Relaxed surfaces of Mg2SiO4 (Fd-3m)

Miller indices refer to the conventional cell with roughly a = 8.0 Å. A slab's termination, or an adsorbate's site, needn't be the most stable one. Unless it was free, the lattice is the bulk crystal's, which may come from another functional.

A (100) slab (12 Mg, 24 O and 6 Si atoms), relaxed in r2SCAN+rVV10:
42
Lattice="5.6892 0 0 0 5.6892 0 0 0 26.3885" pbc="T T F"
O 1.366 1.214 7.03
O 1.366 4.475 7.03
Mg 1.351 2.845 7.658
Si 1.359 0 8.014
O 2.765 0 9.049
O 5.636 0 9.043
Mg 4.198 1.454 9.141
Mg 4.198 4.235 9.141
O 0.039 2.845 9.236
O 2.668 2.845 9.237
Si 1.354 2.845 10.263
Mg 2.786 0 11.143
Mg 5.612 0 11.142
O 1.354 1.468 11.165
O 4.199 1.497 11.214
O 1.354 4.221 11.165
O 4.199 4.192 11.214
Si 4.199 2.845 12.192
O 2.844 0 13.237
O 5.553 0 13.236
Mg 1.354 1.422 13.194
O 2.844 2.845 13.152
O 5.553 2.845 13.152
Mg 1.354 4.267 13.194
Si 4.199 0 14.196
O 4.199 1.347 15.175
O 1.354 1.377 15.224
Mg 2.786 2.845 15.246
Mg 5.612 2.845 15.247
O 1.354 4.313 15.224
O 4.199 4.342 15.175
Si 1.354 0 16.126
O 0.039 0 17.153
O 2.668 0 17.151
Mg 4.198 1.39 17.248
Mg 4.198 4.299 17.248
O 2.765 2.845 17.339
O 5.636 2.845 17.346
Si 1.359 2.845 18.375
Mg 1.351 0 18.731
O 1.366 1.63 19.359
O 1.366 4.059 19.359

A (100) slab (12 Mg, 24 O and 6 Si atoms), relaxed in r2SCAN+rVV10:
42
Lattice="5.6892 0 0 0 5.6892 0 0 0 26.4801" pbc="T T F"
Mg 3.281 0.092 6.925
O 3.967 1.863 6.888
O 1.535 5.432 7.327
Si 3.986 2.1 8.459
Mg 1.061 4.036 8.523
O 3.466 0.518 9.042
Mg 1.359 1.034 9.006
O 5.474 2.541 9.003
O 2.661 2.881 9.04
O 0.043 5.406 9.45
Si 4.441 5.676 10.334
O 1.461 1.281 11.201
O 4.321 1.371 11.232
Mg 0.056 2.833 11.203
Mg 2.769 2.839 11.192
O 4.189 4.285 11.156
O 1.429 4.283 11.334
Si 1.442 5.649 12.231
Mg 4.262 4.257 13.221
O 0.068 5.674 13.184
O 2.794 5.673 13.2
Mg 4.262 1.413 13.259
O 0.068 2.829 13.296
O 2.794 2.829 13.28
Si 1.442 2.804 14.249
O 1.429 1.439 15.147
O 4.321 4.216 15.248
O 4.189 1.441 15.324
O 1.461 4.126 15.28
Mg 0.056 5.677 15.277
Mg 2.769 5.683 15.289
Si 4.441 2.832 16.146
O 0.043 2.562 17.03
O 2.661 0.036 17.441
O 3.466 3.363 17.438
Mg 1.359 3.878 17.474
O 5.474 5.385 17.477
Mg 1.061 1.192 17.957
Si 3.986 4.944 18.021
O 1.535 2.588 19.153
Mg 3.281 2.936 19.555
O 3.967 4.708 19.592

A (211) slab (28 Mg, 56 O and 14 Si atoms), relaxed in r2SCAN+rVV10:
98
Lattice="5.6892 0 0 0 13.9356 0 0 0 25.891" pbc="T T F"
O 3.816 13.325 6.416
Mg 3.015 1.074 6.739
O 3.455 10.83 7.248
O 4.124 2.405 7.418
O 5.062 8.701 7.637
Si 4.002 12.4 7.672
O 1.538 1.403 7.963
Mg 0.743 7.375 8.025
Mg 1.484 11.243 7.953
Si 3.882 9.553 8.239
O 2.322 8.805 8.304
O 5.512 12.289 8.34
Mg 5.641 2.458 8.515
O 5.587 5.798 8.742
O 2.26 6.033 8.667
Mg 2.881 2.655 8.846
O 2.757 12.66 8.754
Mg 1.476 0.122 9.429
Mg 3.911 5.775 9.465
O 1.285 3.629 9.561
Si 1.171 5.26 9.603
O 4.16 10.322 9.687
O 1.422 10.504 9.798
O 4.158 3.745 9.861
Si 1.726 8.9 9.935
O 5.565 1.121 10.311
O 0.332 8.176 10.293
O 2.913 1.184 10.444
Mg 5.636 11.65 10.41
O 2.963 8.156 10.642
Mg 2.789 11.696 10.572
Si 4.262 0.608 11.195
Mg 1.314 2.307 11.21
O 1.341 5.75 11.188
O 4.261 12.863 11.22
O 1.358 12.872 11.3
Si 4.197 4.035 11.446
O 4.201 5.704 11.428
Mg 4.388 9.247 11.37
Mg 5.678 6.965 12.036
O 2.796 3.484 12.12
O 5.581 3.468 12.133
Mg 2.836 6.991 12.186
O 0.073 10.439 12.184
O 2.759 10.426 12.232
O 4.306 1.126 12.779
O 1.378 1.086 12.912
Mg 1.349 4.645 12.946
Mg 4.282 11.613 12.946
Si 1.402 13.366 12.877
O 1.378 8.204 12.979
Si 1.402 9.86 13.014
O 4.306 8.164 13.112
Mg 2.836 2.299 13.705
O 0.073 12.786 13.707
O 2.759 12.8 13.659
O 2.796 5.807 13.771
O 5.581 5.822 13.758
Mg 5.678 2.325 13.855
Si 4.197 5.256 14.446
Mg 4.388 0.043 14.521
O 4.201 3.586 14.463
O 1.358 10.354 14.591
O 1.341 3.54 14.703
Mg 1.314 6.983 14.681
Si 4.262 8.683 14.696
O 4.261 10.363 14.671
O 2.963 1.135 15.249
Mg 2.789 11.53 15.319
O 2.913 8.106 15.447
Mg 5.636 11.576 15.481
O 0.332 1.114 15.598
O 5.565 8.17 15.58
Si 1.726 0.39 15.956
O 4.158 5.545 16.03
O 1.422 12.722 16.093
O 4.16 12.904 16.204
Si 1.171 4.031 16.288
O 1.285 5.661 16.33
Mg 3.911 3.515 16.426
Mg 1.476 9.168 16.463
Mg 2.881 6.635 17.045
O 5.587 3.492 17.149
O 2.757 10.566 17.137
O 2.26 3.258 17.224
Mg 5.641 6.833 17.376
O 2.322 0.485 17.587
O 5.512 10.937 17.551
Si 3.882 13.673 17.652
Mg 0.743 1.915 17.866
O 1.538 7.888 17.928
Mg 1.484 11.983 17.938
Si 4.002 10.826 18.219
O 5.062 0.589 18.254
O 4.124 6.886 18.473
O 3.455 12.396 18.643
Mg 3.015 8.216 19.152
O 3.816 9.9 19.475

A (310) slab (32 Mg, 64 O and 16 Si atoms), relaxed in r2SCAN+rVV10:
112
Lattice="8.0457 0 0 0 12.7214 0 0 0 24.4971" pbc="T T F"
O 2.048 6.093 6.55
O 2.448 11.338 6.856
Mg 2.432 7.801 7.262
Mg 1.601 0.229 7.442
Mg 3.625 5.336 7.369
O 0.004 1.171 7.779
O 2.086 4.087 7.772
O 4.227 7.151 7.777
Si 1.205 5.52 7.93
O 0.455 7.076 8.024
O 2.816 1.41 8.319
Si 2.701 10.767 8.306
O 5.994 2.647 8.377
O 6.038 8.902 8.446
O 2.058 9.26 8.432
Mg 7.972 8.891 8.517
Mg 1.278 2.617 8.72
Mg 4.1 2.683 8.715
Si 6.936 1.424 8.931
O 0.002 4.741 8.889
Si 5.104 7.717 9.044
Mg 6.046 10.815 9.035
O 4.125 10.938 9.04
O 4.188 4.588 9.122
Mg 6.128 4.472 9.172
O 7.95 10.714 9.158
O 1.942 11.955 9.342
O 6.055 0.132 9.46
O 2.172 6.178 9.523
O 6.012 6.477 9.669
Mg 3.672 0.295 9.803
Mg 7.948 6.543 9.853
O 7.953 2.039 10.145
Si 3.154 5.074 10.33
Mg 2.093 8.2 10.291
O 4.096 8.274 10.256
Si 0.874 11.188 10.36
O 4.321 2.015 10.515
O 8.04 8.364 10.497
O 2.144 3.86 10.762
Mg 0.112 3.874 10.982
O 1.939 10.108 11.035
Mg 4.048 10.185 11.004
O 6.08 10.175 11.043
O 6.128 3.879 11.115
O 0.061 12.055 11.483
Mg 6.001 12.206 11.509
O 4.059 5.692 11.561
O 0.177 5.752 11.63
O 3.94 12.109 11.597
Si 5.22 2.607 11.681
Si 7.016 8.953 11.661
Mg 6.186 5.82 11.839
Mg 0.129 1.272 12.109
O 2.086 1.152 12.242
O 2.128 7.524 12.21
O 6.151 1.381 12.287
O 6.109 7.753 12.255
Mg 4.152 7.633 12.388
Mg 2.163 3.085 12.658
Si 1.197 6.298 12.817
Si 2.993 12.674 12.836
O 0.036 3.213 12.936
O 4.2 3.153 12.867
O 7.963 9.517 12.9
Mg 1.978 9.42 12.988
O 4.084 9.572 13.014
O 2.106 5.025 13.383
Mg 4.135 5.031 13.515
Mg 0.025 11.442 13.493
O 2.057 11.451 13.454
O 5.962 11.519 13.462
O 6.166 5.045 13.735
O 4.017 0.541 14
O 0.298 6.89 13.983
Si 4.897 10.438 14.137
O 0.074 0.63 14.241
Mg 6.116 0.705 14.206
Si 7.177 3.831 14.167
O 3.93 6.866 14.352
Mg 3.925 2.362 14.644
Mg 7.695 8.61 14.694
O 1.989 2.428 14.828
O 6.195 2.727 14.974
O 2.032 8.773 15.037
O 5.965 9.671 15.155
Mg 2.105 4.433 15.325
O 3.927 10.912 15.339
O 0.165 4.317 15.375
Si 1.081 1.188 15.453
O 0.102 10.688 15.457
Mg 2.024 10.812 15.462
O 4.025 4.164 15.608
Si 2.913 7.481 15.566
Mg 0.077 6.222 15.782
Mg 5.3 6.288 15.777
Mg 3.949 0.014 15.98
O 2.015 0.003 16.051
O 1.971 6.258 16.12
O 6.081 12.366 16.065
O 6.839 7.495 16.178
Si 6.723 10.86 16.191
O 4.478 1.829 16.473
Si 5.228 3.385 16.567
O 0.204 1.753 16.72
O 6.109 4.818 16.725
O 4.027 7.734 16.718
Mg 7.648 3.569 17.128
Mg 5.624 8.676 17.055
Mg 6.455 1.104 17.235
O 6.471 10.288 17.641
O 6.071 2.812 17.947

A (110) slab (16 Mg, 32 O and 8 Si atoms), relaxed in r2SCAN+rVV10:
56
Lattice="5.6892 0 0 0 8.0457 0 0 0 25.8279" pbc="T T F"
Mg 1.991 5.578 7.137
O 3.647 4.75 7.235
O 0.594 4.288 7.67
O 1.807 7.206 8.01
Si 4.755 4.907 8.355
O 2.663 2.364 8.571
Mg 0.105 0.156 8.704
O 0.067 2.077 8.663
Si 1.273 3.163 8.743
O 5.186 6.401 8.677
Mg 2.761 0.47 8.885
O 4.414 4.219 9.843
Mg 1.306 6.358 9.934
Mg 4.288 2.271 9.98
O 1.452 4.28 9.997
O 4.243 0.27 10.118
O 1.384 0.339 10.289
O 2.898 6.348 11.342
Mg 2.893 4.317 11.378
Si 4.255 7.315 11.441
O 0.056 2.272 11.52
O 2.779 2.268 11.492
Mg 0.034 4.296 11.478
O 5.615 6.359 11.452
Si 1.41 1.327 11.58
O 4.236 0.221 12.806
O 1.429 0.352 12.919
Mg 4.245 2.308 12.92
O 4.265 4.375 12.86
Mg 1.449 6.33 12.859
O 1.458 4.244 12.973
Si 4.284 5.35 14.199
Mg 5.659 0.273 14.302
O 0.079 2.336 14.327
Si 1.439 3.292 14.339
O 2.915 6.291 14.287
O 5.638 6.295 14.259
Mg 2.801 0.294 14.401
O 2.795 2.326 14.438
O 4.31 4.362 15.49
O 1.451 4.293 15.661
O 4.242 0.257 15.783
Mg 4.388 2.335 15.845
Mg 1.406 6.294 15.8
O 1.28 0.196 15.937
Mg 2.933 4.493 16.895
Si 4.421 7.185 17.037
O 0.508 2.378 17.103
Mg 5.589 4.179 17.075
O 5.627 6.1 17.117
O 3.031 6.387 17.208
Si 0.939 0.884 17.425
O 3.887 3.183 17.769
O 5.1 0.265 18.109
O 2.047 0.727 18.544
Mg 3.703 1.555 18.643
